Relaxed surfaces of InAl4N5 (P21)

Miller indices refer to the conventional cell with roughly a = 5.5 Å, b = 5.1 Å, c = 8.4 Å, beta = 109.1°. A slab's termination, or an adsorbate's site, needn't be the most stable one. Unless it was free, the lattice is the bulk crystal's, which may come from another functional.

A (001) slab (16 Al, 4 In and 20 N atoms), relaxed in r2SCAN with the first 16 atoms held:
40
Lattice="5.1334 0 0 0 5.5147 0 0 0 28.7591" pbc="T T F"
Al 5.129 1.839 12.004
N 0.654 3.638 12.044
Al 2.578 3.654 12.063
N 3.246 1.903 12.188
N 0.68 0.839 13.436
Al 2.562 0.904 13.62
Al 0.012 4.603 13.561
N 3.221 4.619 13.58
Al 2.561 3.733 15.139
In 0.014 1.84 15.209
N 2.967 1.864 15.226
N 0.67 3.876 15.179
N 3.246 4.656 16.62
Al 2.558 0.88 16.809
Al 5.125 4.605 16.784
N 0.679 0.829 16.973
N 0.694 1.118 7.233
N 3.009 4.645 7.289
In 5.086 4.69 7.275
Al 2.445 0.835 7.421
N 3.258 1.922 8.648
Al 0 1.864 8.784
Al 2.563 3.65 8.802
N 0.684 3.601 8.978
N 0.396 0.882 10.401
In 2.581 0.895 10.436
N 3.234 4.37 10.445
Al 5.126 4.522 10.479
N 3.233 1.603 18.407
Al 5.123 1.76 18.434
N 0.393 3.637 18.389
In 2.584 3.647 18.377
N 0.666 0.88 20.016
Al 2.587 0.885 20.074
Al 0.008 4.606 20.059
N 3.252 4.662 20.179
Al 5.048 2.011 21.294
Al 2.485 3.491 21.37
N 3.276 1.89 21.468
N 0.711 3.61 21.455
